Relaxed structures from a DFT study of one CO molecule in amorphous SiO2

They can include metastable forms, forms that only their symmetry keeps from distorting, and reference structures, such as a clean host or a free molecule. Many lattices were held, and may come from another functional. Learned potentials proposed many of the starting structures, and made any amorphous part.

A cell of the film with one added CO (1 C, 73 O and 36 Si atoms), relaxed in r2SCAN+rVV10:
110
Lattice="11.5768 0.2785 -0.1733 0.2785 11.6497 -0.3982 -0.1733 -0.3982 12.0152" pbc="T T T"
O 3.908 11.681 -0.45
O 2.905 7.279 -0.109
O 5.188 8.796 -0.063
Si 1.298 6.985 -0.028
O 0.353 8.316 0.023
Si 5.319 3.092 0.124
Si 11.209 0.368 0.174
Si 0.291 3.04 0.618
Si 3.873 8.29 0.746
O 10.828 10.868 0.692
O 4.259 4.106 0.833
O 2.942 9.634 0.823
O 11.455 1.808 0.853
O 9.432 8.531 0.888
Si 10.896 9.271 0.91
O 1.8 3.271 1.128
O 10.889 4.375 1.138
O 5.798 2.025 1.262
O 1.106 6.293 1.404
Si 3.113 3.723 1.927
O 7.149 7.455 2.002
O 4.451 7.634 2.12
Si 8.751 7.668 2.109
O 9.433 6.216 2.159
Si 10.495 5.077 2.524
O 11.4 9.148 2.451
Si 5.137 1.758 2.741
O 3.685 2.483 2.793
O 2.784 4.967 2.909
Si 1.546 6.012 2.922
Si 5.865 7.826 2.938
O 4.886 0.205 3.135
O 6.019 9.405 3.215
O 9.878 3.931 3.431
O 0.195 5.365 3.541
O 9.098 8.465 3.49
O 1.938 7.356 3.718
O 6.138 2.49 3.77
Si 10.48 9.259 3.787
Si 5.547 10.773 3.891
O 10.064 10.758 4.17
O 5.908 6.946 4.308
O 9.4 1.693 4.545
O 6.769 11.44 4.689
Si 9.469 3.287 4.815
O 11.396 8.59 4.935
O 4.415 10.386 4.971
Si 6.477 3.257 5.14
O 7.981 3.832 5.142
Si 1.391 7.923 5.14
O 5.481 4.513 5.346
O 9.4 6.441 5.294
Si 9.652 0.409 5.482
O 2.185 9.247 5.571
Si 5.651 6.098 5.678
O 10.511 3.649 6.018
C 10.207 6.554 6.091
O 1.621 6.709 6.174
Si 3.35 10.186 6.159
O 11.009 0.629 6.33
O 6.392 2.158 6.332
O 4.276 6.662 6.319
Si 6.832 0.604 6.426
O 8.43 0.355 6.568
O 6.841 6.205 6.786
O 2.526 0.011 6.904
Si 2.885 6.35 7.101
O 2.833 4.805 7.5
O 3.885 9.521 7.548
Si 10.232 3.809 7.623
O 6.006 0.021 7.687
O 8.92 4.714 7.686
Si 10.971 1.021 7.901
O 3.263 2.322 7.958
Si 7.819 5.82 8.025
Si 2.429 0.962 8.195
O 9.992 2.295 8.18
O 10.712 11.333 8.236
O 2.759 7.291 8.412
O 7.203 9.444 8.354
O 0.868 1.224 8.514
O 11.406 4.483 8.514
O 8.565 7.186 8.497
Si 6.814 10.988 8.645
Si 3.267 3.777 8.661
Si 3.619 8.586 8.856
O 4.684 4.204 9.285
O 7.067 5.138 9.268
O 5.054 8.037 9.348
Si 8.16 8.522 9.297
Si 9.63 11.078 9.408
O 7.9 0.076 9.507
O 3.038 0.224 9.48
O 9.435 9.47 9.677
O 2.183 3.789 9.849
O 5.71 11.11 9.812
Si 0.632 4.143 10.097
O 2.843 9.285 10.096
Si 5.872 4.725 10.244
O 7.316 8.08 10.619
Si 4.123 0.3 10.655
Si 5.763 7.645 10.746
O 0.603 5.601 10.823
O 4.45 1.838 10.956
O 0.032 2.967 11.045
O 9.938 0.234 11.054
O 5.523 6.076 11.056
O 6.247 3.599 11.363
O 1.139 10.789 11.384
Si 2.599 10.129 11.475

A cell of the film with one added CO (1 C, 73 O and 36 Si atoms), relaxed in r2SCAN+rVV10:
110
Lattice="11.4081 0.2231 0.1478 0.2229 12.0445 -0.0939 0.1478 -0.094 12.0392" pbc="T T T"
O 3.113 10.216 0.081
Si 1.761 9.327 0.194
Si 6.136 0.24 0.413
O 10.657 7.313 0.358
O 7.463 11.133 0.432
O 2.197 7.84 0.602
O 2.993 0.726 0.719
Si 7.955 9.626 0.722
O 9.572 9.748 0.673
O 8.219 3.866 0.789
Si 1.98 6.35 1.181
O 0.741 9.846 1.334
O 10.708 1.434 1.467
O 5.389 0.456 1.825
Si 10.568 6.994 1.943
Si 10.608 9.878 1.93
Si 3.811 0.735 2.116
Si 8.233 4.773 2.131
O 0.627 6.143 2.079
O 3.14 5.912 2.195
O 9.354 5.953 2.18
O 7.616 9.136 2.23
O 6.738 5.401 2.258
O 10.439 8.434 2.705
O 10.288 11.213 2.79
Si 10.137 0.798 2.864
O 3.787 2.092 3.003
O 3.615 11.523 2.967
O 8.58 1.272 3.06
O 5.732 7.644 3.235
O 8.534 3.824 3.403
Si 6.698 8.913 3.542
Si 6.051 6.082 3.553
O 5.887 10.272 3.744
Si 3.165 5.834 3.801
Si 7.878 2.45 3.945
O 6.263 2.61 3.884
O 11.124 1.342 4.039
O 4.698 5.409 4.098
Si 4.66 11.192 4.183
Si 4.785 2.1 4.319
O 2.758 7.3 4.389
O 2.253 4.692 4.501
O 4.974 0.571 4.838
O 7.11 5.954 4.766
O 7.49 8.53 4.926
O 0.316 7.205 5.331
O 3.835 10.416 5.301
Si 0.401 1.159 5.373
O 8.263 2.157 5.474
O 4.004 2.933 5.459
O 1.538 11.886 5.483
O 1.35 2.471 5.58
Si 1.823 7.723 5.644
Si 2.526 3.591 5.673
Si 7.631 7.12 5.751
O 1.668 9.298 5.938
O 9.181 6.797 6.009
Si 2.453 10.691 6.07
O 9.996 3.876 6.524
O 10.557 1.361 6.583
Si 10.61 7.188 6.609
Si 9.306 2.405 6.657
O 2.429 7.039 6.97
O 2.571 4.387 7.1
O 6.763 7.05 7.123
O 11.173 5.969 7.54
O 10.408 8.55 7.476
O 6.318 10.539 7.542
O 2.94 11.088 7.562
Si 10.519 4.551 7.908
Si 2.935 5.795 7.856
O 8.433 2.447 8.041
O 4.527 5.963 8.07
O 6.724 4.587 8.163
Si 6.111 6.094 8.278
C 5.761 9.847 8.25
O 1.808 1.397 8.525
O 11.451 3.484 8.669
O 9.216 4.807 8.841
Si 2.249 11.88 8.768
Si 7.945 3.785 8.857
Si 9.933 8.649 9.009
O 0.801 11.222 8.978
O 8.377 8.277 9.2
O 2.211 5.925 9.302
Si 1.055 2.457 9.485
O 10.163 10.085 9.675
O 6.445 6.709 9.77
O 10.818 7.579 9.825
O 2.116 3.497 10.096
O 3.104 11.806 10.116
Si 11.498 10.675 10.343
O 7.523 3.412 10.357
Si 7.722 7.451 10.441
Si 1.649 4.987 10.488
O 0.425 1.755 10.807
O 11.414 5.276 10.766
O 1.108 9.349 10.818
O 8.809 6.352 10.995
Si 10.428 6.547 10.987
O 5.37 11.651 11.322
O 9.339 1.819 11.382
Si 3.768 11.545 11.535
O 11.093 11.706 11.501
Si 8.016 2.668 11.697
O 7.468 8.491 11.675
Si 10.742 1.234 11.886
O 2.238 5.3 11.939
O 6.876 1.593 12.077

A cell of the film with one added CO (1 C, 73 O and 36 Si atoms), relaxed in r2SCAN+rVV10:
110
Lattice="11.4081 0.2231 0.1478 0.2229 12.0445 -0.0939 0.1478 -0.094 12.0392" pbc="T T T"
O 3.112 10.219 0.079
Si 1.763 9.326 0.189
O 10.656 7.318 0.35
Si 6.13 0.241 0.407
O 7.462 11.138 0.42
O 2.204 7.84 0.597
O 2.987 0.731 0.721
Si 7.957 9.632 0.71
O 9.574 9.756 0.665
O 8.224 3.86 0.783
Si 1.984 6.351 1.176
O 0.742 9.841 1.329
O 10.713 1.433 1.463
O 5.385 0.448 1.821
Si 10.568 6.995 1.933
Si 10.608 9.878 1.924
Si 3.809 0.738 2.114
Si 8.238 4.769 2.124
O 0.628 6.147 2.071
O 6.743 5.396 2.25
O 3.142 5.912 2.191
O 9.358 5.95 2.169
O 7.617 9.141 2.218
O 10.436 8.433 2.697
O 10.293 11.212 2.787
Si 10.144 0.797 2.861
O 3.793 2.098 2.998
O 3.609 11.532 2.971
O 8.588 1.271 3.06
O 5.736 7.643 3.218
O 8.542 3.823 3.398
Si 6.057 6.083 3.542
Si 6.698 8.915 3.529
O 5.883 10.273 3.726
Si 3.171 5.834 3.798
Si 7.884 2.45 3.94
O 6.27 2.614 3.875
O 11.132 1.337 4.037
O 4.705 5.411 4.091
Si 4.663 11.196 4.177
Si 4.793 2.104 4.313
O 2.764 7.3 4.387
O 2.26 4.691 4.498
O 4.986 0.574 4.83
O 7.117 5.961 4.754
O 7.488 8.537 4.914
O 0.32 7.213 5.325
O 3.848 10.425 5.305
Si 0.407 1.157 5.372
O 8.261 2.156 5.472
O 4.011 2.934 5.455
O 1.544 11.885 5.49
O 1.356 2.47 5.575
Si 1.83 7.724 5.641
Si 2.533 3.589 5.67
Si 7.63 7.129 5.742
O 1.683 9.298 5.941
O 9.183 6.812 6
Si 2.466 10.693 6.074
O 9.993 3.879 6.516
O 10.56 1.364 6.578
Si 10.612 7.199 6.602
Si 9.309 2.406 6.651
O 2.429 7.035 6.967
O 2.574 4.384 7.097
O 6.762 7.051 7.113
O 11.168 5.976 7.532
O 10.415 8.56 7.47
O 2.955 11.092 7.566
O 6.41 11.695 7.844
Si 10.517 4.557 7.899
Si 2.938 5.791 7.852
O 8.435 2.444 8.037
O 4.529 5.964 8.064
C 5.586 0.589 8.158
O 6.726 4.588 8.16
Si 6.114 6.096 8.268
O 1.796 1.398 8.518
O 11.453 3.492 8.658
O 9.215 4.806 8.835
Si 2.249 11.884 8.763
Si 7.945 3.783 8.853
Si 9.934 8.657 9.002
O 0.806 11.212 8.964
O 8.38 8.282 9.188
O 2.214 5.924 9.298
Si 1.051 2.462 9.478
O 10.165 10.089 9.674
O 6.444 6.722 9.758
O 10.819 7.584 9.817
O 2.115 3.496 10.094
O 3.092 11.815 10.12
Si 11.506 10.673 10.336
O 7.527 3.405 10.352
Si 7.726 7.457 10.429
Si 1.65 4.987 10.484
O 0.409 1.768 10.798
O 11.415 5.28 10.76
O 1.114 9.344 10.811
O 8.81 6.355 10.984
Si 10.429 6.551 10.978
O 5.363 11.653 11.316
O 9.326 1.794 11.387
Si 3.761 11.552 11.536
O 11.115 11.707 11.496
Si 8.012 2.661 11.694
O 7.471 8.495 11.663
Si 10.741 1.232 11.883
O 2.239 5.301 11.934
O 6.862 1.598 12.075

A cell of the film with one added CO (1 C, 73 O and 36 Si atoms), relaxed in r2SCAN+rVV10:
110
Lattice="11.4081 0.2231 0.1478 0.2229 12.0445 -0.0939 0.1478 -0.094 12.0392" pbc="T T T"
O 3.122 10.202 0.077
C 4.529 3.686 0.243
Si 1.76 9.329 0.186
O 10.661 7.299 0.349
Si 6.14 0.242 0.415
O 7.444 11.117 0.452
O 2.185 7.841 0.603
O 2.974 0.71 0.727
Si 7.95 9.614 0.722
O 9.566 9.743 0.658
O 8.203 3.882 0.768
Si 1.956 6.353 1.18
O 0.737 9.854 1.321
O 10.729 1.438 1.46
O 5.392 0.5 1.818
Si 10.557 6.998 1.937
Si 10.603 9.883 1.915
Si 3.808 0.747 2.113
Si 8.219 4.783 2.113
O 0.613 6.148 2.091
O 6.726 5.412 2.246
O 3.124 5.892 2.177
O 9.337 5.966 2.168
O 7.625 9.116 2.23
O 10.435 8.441 2.692
O 10.284 11.217 2.774
Si 10.147 0.802 2.852
O 8.59 1.282 3.04
O 3.766 2.085 3.029
O 3.638 11.517 2.956
O 5.726 7.652 3.243
O 8.523 3.831 3.38
Si 6.045 6.088 3.547
Si 6.707 8.911 3.545
O 5.911 10.28 3.744
Si 3.156 5.822 3.786
Si 7.878 2.453 3.925
O 6.262 2.604 3.874
O 11.135 1.335 4.03
O 4.692 5.407 4.08
Si 4.672 11.191 4.18
Si 4.786 2.095 4.325
O 2.745 7.289 4.367
O 2.254 4.679 4.494
O 4.98 0.568 4.847
O 7.106 5.952 4.758
O 7.503 8.524 4.924
O 0.313 7.192 5.331
O 3.845 10.408 5.292
Si 0.411 1.149 5.365
O 8.276 2.165 5.452
O 4.017 2.937 5.469
O 1.548 11.877 5.478
O 1.361 2.46 5.577
Si 1.822 7.714 5.629
Si 2.532 3.584 5.671
Si 7.632 7.113 5.748
O 1.67 9.29 5.92
O 9.181 6.779 6.011
Si 2.462 10.679 6.063
O 10.014 3.87 6.519
O 10.563 1.352 6.57
Si 9.317 2.401 6.639
Si 10.609 7.177 6.611
O 2.44 7.035 6.952
O 2.566 4.384 7.096
O 6.761 7.045 7.116
O 11.176 5.963 7.548
O 10.402 8.543 7.469
O 2.941 11.066 7.56
Si 2.936 5.793 7.847
Si 10.532 4.537 7.908
O 8.434 2.438 8.017
O 4.528 5.951 8.064
O 6.731 4.584 8.156
Si 6.113 6.088 8.271
O 1.848 1.397 8.521
O 11.466 3.465 8.663
Si 7.95 3.771 8.841
O 9.226 4.787 8.837
Si 2.263 11.874 8.762
Si 9.929 8.657 9.003
O 0.802 11.241 8.972
O 8.374 8.288 9.2
O 2.21 5.937 9.292
Si 1.084 2.452 9.478
O 10.168 10.096 9.656
O 6.44 6.719 9.756
O 10.814 7.591 9.825
O 2.129 3.512 10.086
O 3.108 11.787 10.117
O 7.527 3.385 10.335
Si 11.5 10.685 10.332
Si 7.718 7.453 10.433
Si 1.635 4.997 10.469
O 11.399 5.273 10.729
O 0.474 1.743 10.805
O 1.111 9.359 10.808
O 8.804 6.35 10.981
Si 10.422 6.547 10.973
O 5.368 11.66 11.329
O 9.39 1.864 11.365
Si 3.766 11.54 11.541
O 11.087 11.712 11.492
Si 8.041 2.668 11.679
O 5.07 4.492 11.711
O 7.46 8.481 11.675
Si 10.773 1.242 11.88
O 2.188 5.309 11.933
O 6.932 1.565 12.061

A cell of the film with one added CO (1 C, 73 O and 36 Si atoms), relaxed in r2SCAN+rVV10:
110
Lattice="11.4081 0.2231 0.1478 0.2229 12.0445 -0.0939 0.1478 -0.094 12.0392" pbc="T T T"
O 3.111 10.21 0.075
Si 1.758 9.323 0.186
O 10.655 7.312 0.348
Si 6.134 0.24 0.403
O 7.468 11.139 0.415
O 2.193 7.835 0.591
O 2.992 0.72 0.726
Si 7.956 9.632 0.709
O 9.572 9.748 0.662
O 8.215 3.863 0.782
Si 1.976 6.347 1.174
O 0.739 9.841 1.329
O 10.712 1.432 1.463
O 5.396 0.453 1.821
Si 10.564 6.992 1.932
Si 10.605 9.875 1.922
Si 3.818 0.728 2.117
Si 8.23 4.77 2.123
O 0.623 6.143 2.072
O 3.137 5.913 2.19
O 9.35 5.952 2.169
O 7.613 9.145 2.217
O 6.736 5.4 2.25
O 10.434 8.431 2.696
O 10.287 11.21 2.783
Si 10.142 0.795 2.86
O 3.792 2.086 3.003
O 3.629 11.516 2.969
O 8.585 1.271 3.056
O 5.738 7.648 3.229
O 8.534 3.823 3.396
Si 6.052 6.085 3.545
Si 6.707 8.915 3.536
Si 3.165 5.836 3.796
O 5.905 10.277 3.757
Si 7.882 2.448 3.94
O 6.267 2.608 3.881
O 11.13 1.334 4.036
O 4.698 5.414 4.091
Si 4.668 11.189 4.191
Si 4.789 2.099 4.319
O 2.758 7.302 4.384
O 2.256 4.693 4.497
O 4.98 0.571 4.843
O 7.112 5.954 4.756
O 7.508 8.527 4.913
O 0.318 7.205 5.324
O 3.839 10.409 5.3
Si 0.408 1.154 5.37
O 8.266 2.153 5.469
O 4.009 2.936 5.455
O 1.548 11.885 5.484
O 1.354 2.47 5.572
Si 1.825 7.724 5.639
Si 2.529 3.591 5.668
Si 7.637 7.117 5.742
O 1.67 9.298 5.94
O 9.186 6.788 6.001
Si 2.462 10.688 6.074
O 9.996 3.873 6.516
O 10.564 1.36 6.58
Si 10.613 7.188 6.602
Si 9.311 2.399 6.652
O 2.428 7.036 6.965
O 8.225 11.193 7.014
O 2.572 4.384 7.097
O 6.767 7.052 7.112
C 7.108 10.983 7.062
O 11.176 5.968 7.532
O 10.406 8.551 7.465
O 2.947 11.083 7.566
Si 2.937 5.793 7.85
Si 10.521 4.55 7.899
O 8.433 2.444 8.034
O 4.53 5.963 8.057
O 6.727 4.589 8.158
Si 6.115 6.096 8.266
O 1.808 1.396 8.52
O 11.451 3.482 8.659
Si 7.948 3.785 8.849
O 9.219 4.807 8.832
Si 2.251 11.879 8.764
Si 9.93 8.657 8.997
O 0.802 11.22 8.969
O 8.373 8.289 9.189
O 2.219 5.924 9.299
Si 1.054 2.455 9.478
O 10.161 10.091 9.665
O 6.441 6.722 9.756
O 10.815 7.586 9.815
O 2.115 3.496 10.089
O 3.092 11.812 10.123
O 7.528 3.412 10.349
Si 11.499 10.676 10.334
Si 7.723 7.458 10.428
Si 1.649 4.986 10.481
O 0.417 1.759 10.8
O 11.414 5.281 10.75
O 1.106 9.347 10.81
O 8.808 6.356 10.979
Si 10.428 6.551 10.974
O 5.364 11.645 11.321
O 9.331 1.807 11.384
Si 3.762 11.544 11.537
O 11.099 11.705 11.495
Si 8.012 2.665 11.69
O 7.467 8.495 11.663
Si 10.741 1.232 11.882
O 2.233 5.293 11.935
O 6.864 1.596 12.064

A cell of the film with one added CO (1 C, 73 O and 36 Si atoms), relaxed in r2SCAN+rVV10:
110
Lattice="11.4081 0.2231 0.1478 0.2229 12.0445 -0.0939 0.1478 -0.094 12.0392" pbc="T T T"
O 3.088 10.224 0.139
Si 1.758 9.303 0.227
Si 6.114 0.213 0.436
O 10.671 7.303 0.386
O 7.439 11.103 0.441
O 2.219 7.821 0.631
Si 7.943 9.6 0.738
O 9.559 9.731 0.697
O 2.981 0.735 0.761
O 8.234 3.818 0.818
Si 1.992 6.336 1.216
O 0.727 9.8 1.367
O 10.707 1.406 1.498
O 5.377 0.423 1.855
Si 10.572 6.972 1.968
Si 10.592 9.848 1.959
O 0.636 6.136 2.112
Si 3.805 0.728 2.154
Si 8.247 4.736 2.152
O 3.149 5.898 2.234
O 9.368 5.917 2.189
O 7.605 9.112 2.246
O 6.751 5.362 2.273
O 10.415 8.406 2.735
O 10.284 11.185 2.82
Si 10.139 0.769 2.895
O 3.801 2.087 3.038
O 3.599 11.523 3.01
O 8.583 1.245 3.095
O 5.733 7.606 3.243
O 8.553 3.797 3.431
Si 6.064 6.048 3.566
Si 6.685 8.883 3.557
O 5.866 10.239 3.747
Si 3.183 5.811 3.84
O 6.277 2.598 3.918
Si 7.89 2.428 3.977
O 11.129 1.313 4.068
O 4.716 5.374 4.124
Si 4.66 11.176 4.208
Si 4.801 2.083 4.352
O 2.787 7.276 4.439
O 2.27 4.67 4.538
O 7.132 5.932 4.771
O 4.997 0.549 4.856
O 7.472 8.509 4.945
O 3.85 10.407 5.341
Si 0.411 1.132 5.399
O 0.338 7.197 5.363
O 8.274 2.134 5.508
O 4.017 2.905 5.498
O 1.542 11.856 5.511
O 1.363 2.443 5.602
Si 2.538 3.563 5.706
Si 1.848 7.701 5.689
Si 7.639 7.098 5.764
O 9.197 6.801 6.009
O 1.7 9.274 5.999
Si 2.469 10.678 6.111
O 10.001 3.857 6.548
O 10.572 1.341 6.613
Si 10.619 7.184 6.628
Si 9.321 2.382 6.686
O 2.442 7.009 7.016
O 2.577 4.354 7.136
O 6.784 6.991 7.141
O 10.415 8.539 7.503
O 11.169 5.959 7.56
O 2.951 11.098 7.598
Si 10.516 4.543 7.93
Si 2.947 5.758 7.893
O 8.459 2.413 8.077
O 4.542 5.924 8.095
O 6.724 4.528 8.188
Si 6.13 6.041 8.295
O 1.775 1.381 8.554
O 11.451 3.486 8.7
C 4.848 9.121 8.835
Si 2.233 11.869 8.801
Si 7.956 3.748 8.887
O 9.21 4.793 8.86
Si 9.938 8.624 9.037
O 0.798 11.178 8.994
O 8.386 8.239 9.222
O 2.23 5.889 9.342
Si 1.039 2.446 9.52
O 3.995 8.82 9.524
O 10.161 10.055 9.717
O 6.465 6.659 9.788
O 10.828 7.552 9.848
O 2.115 3.465 10.141
O 3.066 11.811 10.165
O 7.54 3.378 10.388
Si 11.505 10.64 10.372
Si 1.662 4.96 10.531
Si 7.736 7.413 10.463
O 0.39 1.751 10.835
O 11.427 5.255 10.806
O 1.112 9.313 10.847
O 8.825 6.324 11.029
Si 10.443 6.528 11.018
O 9.31 1.737 11.424
O 5.34 11.633 11.35
O 11.126 11.676 11.534
Si 3.738 11.547 11.58
Si 8.009 2.623 11.729
O 7.463 8.457 11.69
Si 10.734 1.199 11.919
O 2.25 5.276 11.98
O 6.846 1.571 12.105

A cell of the film with one added CO (1 C, 73 O and 36 Si atoms), relaxed in r2SCAN+rVV10:
110
Lattice="11.4081 0.2231 0.1478 0.2229 12.0445 -0.0939 0.1478 -0.094 12.0392" pbc="T T T"
O 4.897 7.077 0.143
O 3.079 10.23 0.131
Si 1.713 9.362 0.236
O 10.66 7.332 0.341
Si 6.123 0.249 0.392
O 7.458 11.15 0.408
O 2.989 0.75 0.712
O 8.181 3.88 0.747
O 2.087 7.878 0.715
Si 7.948 9.637 0.663
O 9.563 9.763 0.654
Si 1.915 6.354 1.216
O 0.696 9.932 1.353
O 10.681 1.428 1.453
O 5.393 0.492 1.809
Si 10.524 7.005 1.922
Si 10.569 9.902 1.933
Si 3.812 0.76 2.106
Si 8.191 4.787 2.087
O 9.285 5.992 2.127
O 0.554 6.102 2.087
O 7.572 9.11 2.15
O 6.689 5.39 2.218
O 3.081 5.895 2.212
O 10.417 8.446 2.687
O 10.217 11.221 2.802
Si 10.111 0.804 2.856
O 3.62 11.542 2.949
O 8.561 1.297 3.047
O 3.785 2.112 3.001
O 5.704 7.644 3.216
O 8.523 3.848 3.359
Si 6.033 6.083 3.521
Si 6.684 8.91 3.487
O 5.887 10.277 3.7
Si 3.158 5.829 3.813
Si 7.872 2.482 3.926
O 6.257 2.642 3.883
O 11.118 1.336 4.022
O 4.693 5.403 4.09
Si 4.668 11.201 4.159
Si 4.787 2.111 4.314
O 2.782 7.305 4.393
O 2.248 4.695 4.525
O 7.129 5.963 4.703
O 4.993 0.577 4.813
O 7.508 8.537 4.855
O 0.34 7.201 5.303
O 3.848 10.429 5.283
Si 0.402 1.148 5.354
O 8.273 2.193 5.451
O 4.003 2.925 5.464
O 1.54 11.876 5.463
O 1.351 2.459 5.574
Si 1.841 7.724 5.642
Si 2.525 3.581 5.682
Si 7.644 7.132 5.688
O 1.693 9.296 5.947
O 9.193 6.82 5.974
Si 2.47 10.696 6.062
O 10.024 3.871 6.512
O 10.557 1.348 6.563
Si 9.32 2.406 6.636
Si 10.628 7.191 6.575
O 2.434 7.025 6.966
O 6.755 7.054 7.046
O 2.574 4.37 7.113
O 10.464 8.561 7.437
O 11.175 5.974 7.518
O 2.953 11.109 7.551
Si 10.536 4.551 7.897
Si 2.949 5.785 7.851
O 8.449 2.438 8.02
O 4.545 5.949 8.045
O 6.751 4.579 8.082
Si 6.136 6.085 8.201
O 1.825 1.404 8.546
O 11.478 3.498 8.665
Si 7.951 3.782 8.818
O 9.227 4.798 8.823
Si 2.256 11.88 8.766
Si 9.975 8.656 8.964
O 0.809 11.216 8.964
O 8.422 8.261 9.11
O 2.237 5.921 9.301
Si 1.067 2.467 9.497
O 10.169 10.088 9.646
O 6.508 6.698 9.683
O 10.855 7.595 9.802
O 2.124 3.503 10.128
O 3.088 11.78 10.127
O 7.499 3.421 10.311
Si 11.493 10.686 10.332
Si 7.768 7.459 10.362
Si 1.659 5.001 10.491
O 0.417 1.769 10.81
O 11.424 5.289 10.75
O 1.089 9.367 10.844
O 8.836 6.367 10.954
Si 10.451 6.568 10.964
C 4.541 7.53 11.321
O 5.349 11.624 11.332
O 9.324 1.844 11.357
O 11.059 11.725 11.468
O 7.503 8.528 11.569
Si 3.747 11.542 11.55
Si 7.989 2.679 11.655
Si 10.719 1.248 11.872
O 2.226 5.362 11.937
O 6.853 1.596 12.021

A cell of the film with one added CO (1 C, 73 O and 36 Si atoms), relaxed in r2SCAN+rVV10:
110
Lattice="11.881 -0.0598 -0.2969 -0.0683 11.3876 -0.4657 -0.3172 -0.477 11.2424" pbc="T T T"
O 8.522 9.491 -0.26
O 4.044 1.254 -0.153
Si 2.636 0.471 -0.085
O 5.245 3.536 -0.123
Si 10.965 4.704 -0.087
Si 7.267 6.015 -0.073
Si 0.949 2.714 0.196
C 4.693 9.082 0.282
O 5.522 9.82 0.532
O 2.072 3.867 0.589
O 8.213 7.112 0.615
O 8.54 0.624 0.912
O 9.839 4.162 0.951
Si 8.819 8.544 1.008
O 11.519 10.759 1.015
O 6.762 5.105 1.156
O 0.167 5.519 1.159
Si 5.9 3.75 1.333
O 10.405 8.382 1.313
O 2.216 0.166 1.446
O 0.389 2.05 1.576
Si 1.683 5.124 1.57
O 2.566 6.482 1.587
O 1.152 8.7 1.66
O 6.7 2.403 1.755
Si 11.625 9.319 1.774
Si 0.791 0.593 2.131
Si 7.851 1.335 2.176
O 8.207 9.176 2.355
Si 9.732 3.69 2.515
O 4.85 4.125 2.508
Si 2.177 7.784 2.503
O 9.075 2.225 2.768
O 3.478 8.618 2.968
O 1.68 4.612 3.087
O 7.229 0.179 3.16
O 8.753 4.805 3.153
O 11.13 3.658 3.327
Si 7.247 10.04 3.313
O 5.899 9.137 3.448
O 11.659 9.659 3.385
O 0.875 0.693 3.729
O 4.769 6.535 3.699
Si 4.997 4.938 3.909
O 1.397 7.395 3.866
Si 4.709 8.154 3.926
Si 0.632 4.229 4.252
Si 0.376 11.031 4.426
O 6.49 4.873 4.512
Si 8.084 4.838 4.609
O 7.833 10.153 4.811
O 3.999 4.159 4.914
O 1.477 3.148 5.092
O 0.351 5.497 5.227
O 1.744 10.868 5.304
O 8.443 3.493 5.404
O 8.752 6.08 5.398
Si 1.157 6.889 5.372
O 4.498 8.348 5.532
O 11.212 0.198 5.602
Si 2.95 3.279 5.77
O 3.395 1.725 6.041
O 2.593 6.632 6.092
Si 7.891 10.963 6.198
O 0.3 7.939 6.259
O 8.4 1.087 6.35
Si 8.912 2.576 6.617
O 10.54 2.559 6.62
Si 2.387 0.658 6.749
Si 3.73 7.582 6.748
Si 11.425 1.234 6.855
Si 9.278 6.162 6.92
O 6.436 11.021 6.916
O 2.791 4.065 7.158
O 9.836 7.644 7.184
O 8.962 10.265 7.184
O 1.13 1.542 7.301
O 10.525 5.16 7.298
Si 11.413 7.995 7.388
O 2.898 8.646 7.639
O 4.778 6.809 7.717
O 8.026 5.791 7.865
O 3.086 -0.075 7.986
O 8.226 3.134 7.986
O 11.414 9.499 7.96
O 10.884 0.625 8.24
Si 10.214 10.58 8.164
O 5.85 4.47 8.347
Si 3.255 9.992 8.419
Si 7.473 4.437 8.565
Si 11.51 5.379 8.591
Si 2.515 4.108 8.731
O 0.155 6.981 8.747
O 4.829 10.035 8.767
Si 5.994 -0.201 8.909
Si 4.952 5.724 8.922
O 0.939 4.469 8.982
O 5.384 1.292 9.158
O 3.061 2.695 9.329
O 3.459 5.271 9.361
O 7.15 10.907 9.425
O 9.732 10.666 9.696
O 2.351 10.067 9.764
O 10.499 5.22 9.878
Si 4.272 1.972 10.131
O 7.756 4.548 10.157
O 5.768 6.235 10.253
O 11.258 2.888 10.451
Si 8.311 10.531 10.455
O 1.207 1.025 10.553
